Relaxed surfaces of Ca5MnO6 (C2/m)

Miller indices refer to the conventional cell with roughly a = 5.8 Å, b = 10.0 Å, c = 5.8 Å, beta = 109.5°. A slab's termination, or an adsorbate's site, needn't be the most stable one. Unless it was free, the lattice is the bulk crystal's, which may come from another functional.

A (131) slab (50 Ca, 10 Mn and 60 O atoms), relaxed in r2SCAN:
120
Lattice="10.0404 0 0 3.3327 13.3774 0 0 0 24.5741" pbc="T T F"
Ca 5.012 5.067 7.527
Ca 11.698 11.756 7.527
O 6.749 0.05 7.601
O 9.978 0.045 7.601
Ca 1.638 1.652 7.558
Ca 5.051 1.671 7.554
O 6.746 3.297 7.61
O 9.983 3.288 7.609
O 3.339 3.365 7.559
Ca 1.658 5.022 7.579
Ca 8.368 4.972 7.563
O 3.395 6.739 7.601
O 6.625 6.733 7.601
Ca 8.325 8.34 7.558
Ca 11.738 8.359 7.554
O 3.392 9.986 7.61
O 6.629 9.976 7.609
O 10.025 10.053 7.559
Ca 5.014 11.661 7.563
Ca 8.345 11.711 7.579
O 10.031 6.673 7.661
O 6.678 13.361 7.661
Mn 8.363 1.671 7.755
Mn 5.01 8.359 7.755
Mn 3.336 0.004 9.87
O 1.702 1.641 9.91
O 4.987 1.632 9.896
O 8.364 1.68 9.916
Ca 3.357 3.328 9.908
Ca 6.678 3.352 9.926
Ca 10.034 3.357 9.921
O 1.634 5.035 9.892
O 5.016 5.007 9.931
O 8.397 5.042 9.901
Ca 3.337 6.672 9.933
Ca 6.693 6.674 9.931
Mn 10.022 6.693 9.87
O 8.388 8.329 9.91
O 11.673 8.32 9.896
O 5.01 8.368 9.916
Ca 3.324 10.041 9.926
Ca 6.68 10.046 9.921
Ca 10.043 10.016 9.908
O 5.043 11.731 9.901
O 8.32 11.724 9.892
O 11.703 11.696 9.931
Ca 3.339 13.363 9.931
Ca 10.024 13.36 9.933
O 3.342 0.004 12.238
O 10.029 6.693 12.238
Ca 1.671 1.666 12.287
Ca 5.003 1.675 12.256
Ca 8.379 1.656 12.318
O 10.04 3.327 12.336
O 3.384 3.382 12.275
O 6.646 3.373 12.279
Ca 1.662 5.011 12.283
Mn 5.014 5.01 12.287
Ca 8.366 5.009 12.291
O 3.382 6.647 12.295
O 6.644 6.638 12.299
Ca 5.025 8.345 12.318
Ca 8.357 8.354 12.287
Ca 11.69 8.364 12.256
O 6.686 10.016 12.336
O 3.292 10.062 12.279
O 10.071 10.071 12.275
Ca 5.012 11.697 12.291
Ca 8.348 11.7 12.283
Mn 11.701 11.699 12.287
O 10.069 13.336 12.295
O 13.33 13.327 12.299
Ca 3.335 3.346 14.644
Ca 6.691 3.349 14.641
O 5.012 5.013 14.643
Ca 3.351 6.668 14.648
Ca 3.337 10.037 14.641
Ca 10.022 10.035 14.644
O 11.699 11.702 14.643
Ca 10.037 13.357 14.648
Ca 10.025 0.004 14.666
O 1.64 1.691 14.664
O 5.018 1.652 14.658
O 8.395 1.7 14.678
Mn 10.046 3.328 14.704
O 1.632 4.978 14.673
O 8.394 4.985 14.682
Ca 6.672 6.693 14.666
Ca 10.035 6.663 14.653
O 11.705 8.34 14.658
O 5.042 8.388 14.678
O 8.327 8.38 14.664
Mn 6.692 10.016 14.704
O 5.04 11.674 14.682
O 8.318 11.667 14.673
Ca 6.681 13.352 14.653
Mn 5.019 1.661 16.819
Mn 11.705 8.35 16.819
O 10.037 3.348 16.913
O 6.683 10.036 16.913
O 3.399 0.044 16.965
O 6.636 0.034 16.964
Ca 1.703 1.68 17.016
Ca 8.331 1.661 17.02
O 3.404 3.287 16.973
O 6.633 3.282 16.973
Ca 1.66 5.048 17.011
Ca 5.017 4.953 17.047
Ca 8.37 4.998 16.995
O 3.283 6.723 16.964
O 6.689 6.655 17.015
O 10.086 6.733 16.965
Ca 4.977 8.349 17.02
Ca 8.39 8.369 17.016
O 3.279 9.97 16.973
O 10.09 9.975 16.973
Ca 11.703 11.642 17.047
Ca 5.016 11.687 16.995
Ca 8.347 11.736 17.011
O 3.335 13.344 17.015

A (10-1) slab (50 Ca, 10 Mn and 60 O atoms), relaxed in r2SCAN:
120
Lattice="10.0448 0 0 0 13.3856 0 0 0 24.589" pbc="T T F"
Ca 5.022 5.015 7.524
Ca 5.022 11.707 7.524
O 3.404 0.039 7.607
O 6.641 0.039 7.607
Ca 1.711 1.665 7.571
Ca 8.333 1.665 7.571
O 3.399 3.303 7.62
O 6.646 3.303 7.62
O 0 3.358 7.569
Ca 1.67 5.027 7.59
Ca 8.375 5.027 7.59
O 3.404 6.731 7.607
O 6.641 6.731 7.607
Ca 1.711 8.358 7.571
Ca 8.333 8.358 7.571
O 3.399 9.996 7.62
O 6.646 9.996 7.62
O 0 10.051 7.569
Ca 1.67 11.72 7.59
Ca 8.375 11.72 7.59
O 0 6.684 7.682
O 0 13.377 7.682
Mn 5.022 1.66 7.755
Mn 5.022 8.353 7.755
Mn 0 0.008 9.889
O 1.644 1.642 9.919
O 8.4 1.642 9.919
O 5.022 1.669 9.908
Ca 0 3.336 9.913
Ca 3.366 3.353 9.936
Ca 6.679 3.353 9.936
O 1.644 5.036 9.902
O 8.401 5.036 9.902
Mn 0 6.701 9.889
Ca 3.345 6.676 9.94
Ca 6.7 6.676 9.94
O 1.644 8.335 9.919
O 8.4 8.335 9.919
O 5.022 8.362 9.908
Ca 0 10.029 9.913
Ca 3.366 10.046 9.936
Ca 6.679 10.046 9.936
O 1.644 11.729 9.902
O 8.401 11.729 9.902
Ca 3.345 13.369 9.94
Ca 6.7 13.369 9.94
O 5.022 5.012 9.968
O 5.022 11.705 9.968
O 0 6.69 12.24
O 0 13.383 12.24
Ca 1.649 1.666 12.295
Ca 5.022 1.666 12.295
Ca 8.395 1.666 12.295
O 0 3.335 12.349
O 3.382 3.371 12.286
O 6.662 3.371 12.286
Ca 1.666 5.012 12.295
Mn 5.022 5.012 12.295
Ca 8.379 5.012 12.295
O 3.382 6.654 12.303
O 6.662 6.654 12.303
Ca 1.649 8.359 12.295
Ca 5.022 8.359 12.295
Ca 8.395 8.359 12.295
O 0 10.028 12.349
O 3.382 10.064 12.286
O 6.662 10.064 12.286
Ca 1.666 11.705 12.295
Mn 5.022 11.705 12.295
Ca 8.379 11.705 12.295
O 3.382 13.347 12.303
O 6.662 13.347 12.303
Ca 3.345 3.348 14.649
Ca 6.7 3.348 14.649
O 5.022 5.012 14.621
Ca 3.345 10.041 14.649
Ca 6.7 10.041 14.649
O 5.022 11.705 14.621
O 1.644 1.69 14.67
O 5.022 1.663 14.681
O 8.4 1.69 14.67
Mn 0 3.324 14.7
O 1.644 4.988 14.687
O 8.401 4.988 14.687
Ca 0 6.689 14.676
Ca 3.366 6.672 14.653
Ca 6.679 6.672 14.653
O 1.644 8.382 14.67
O 5.022 8.355 14.681
O 8.4 8.382 14.67
Mn 0 10.017 14.7
O 1.644 11.681 14.687
O 8.401 11.681 14.687
Ca 0 13.381 14.676
Ca 3.366 13.364 14.653
Ca 6.679 13.364 14.653
Mn 5.022 1.671 16.834
Mn 5.022 8.364 16.834
O 0 3.341 16.907
O 0 10.033 16.907
O 3.399 0.029 16.969
O 6.646 0.029 16.969
Ca 1.711 1.666 17.018
Ca 8.333 1.666 17.018
O 3.404 3.293 16.982
O 6.641 3.293 16.982
Ca 1.67 4.998 16.999
Ca 8.375 4.998 16.999
O 0 6.666 17.02
O 3.399 6.722 16.969
O 6.646 6.722 16.969
Ca 1.711 8.359 17.018
Ca 8.333 8.359 17.018
O 3.404 9.986 16.982
O 6.641 9.986 16.982
Ca 1.67 11.69 16.999
Ca 8.375 11.69 16.999
O 0 13.359 17.02
Ca 5.022 5.01 17.065
Ca 5.022 11.703 17.065
